Computed properties of Li2WF6 (P-31c)

Li2WF6 was modelled from Li2WF6 (P-31m; itself a constructed crystal) by rearranging the Li and W atoms into a pattern of space group P-31c.

We optimised the atoms and lattice with plane-wave r2SCAN in VASP, keeping the symmetry. For comparison we relaxed it with PBEsol (VASP) and the machine-learned potential PET-MAD-S 1.6.

Computing times, on virtual CPUs of a shared Intel Xeon server
Method | k-points | One run
r2SCAN (VASP) | 7×7×4 | 3.8 min on 6 CPUs
PBEsol (VASP) | 7×7×4 | 3.7 min on 2 CPUs
OFR2 (VASP) | 7×7×4 | 2.8 min on 4 CPUs
PET-MAD-S 1.6 | n/a | under 1 s on 1 CPU
One run is the wall time to compute the 18-atom cell from scratch, at fixed geometry with those k-points, plus any analysis of its bands, orbitals and charges, which differs between methods.

The density of states is a broadened average over interpolated bands, and can be 20% or more from the value at the Fermi level itself. A review of the runs doubts the density of states, as the average over energy may be far from the value at the Fermi level itself, and can even change the other way.

data_Li2WF6
_symmetry_space_group_name_H-M 'P-31c'
_symmetry_Int_Tables_number 163
_cell_length_a 5.172
_cell_length_b 5.172
_cell_length_c 8.452
_cell_angle_alpha 90
_cell_angle_beta 90
_cell_angle_gamma 120
loop_
_atom_site_label
_atom_site_fract_x
_atom_site_fract_y
_atom_site_fract_z
Li1 0.6667 0.3333 0.25
W1 0.3333 0.6667 0.25
F1 0.0016 0.3371 0.3681
Li2 0 0 0

Method | Formation energy (eV/atom) | Volume per atom (Å³) | Density of states within 0.4 eV of E_F (states/eV per atom)
r2SCAN | −2.728 | 10.88 | 0.90
PBEsol | −2.520 | 11.17 | 0.92
PET-MAD-S 1.6 | −2.759 | 11.08 | n/a

It has no band gap in r2SCAN, and the states at the Fermi level are mainly W d.

At 0 K, PET-MAD-S 1.6 finds almost no stiffness against one strain. In r2SCAN another ordering, of space group P-31m, lies 47 meV/atom lower.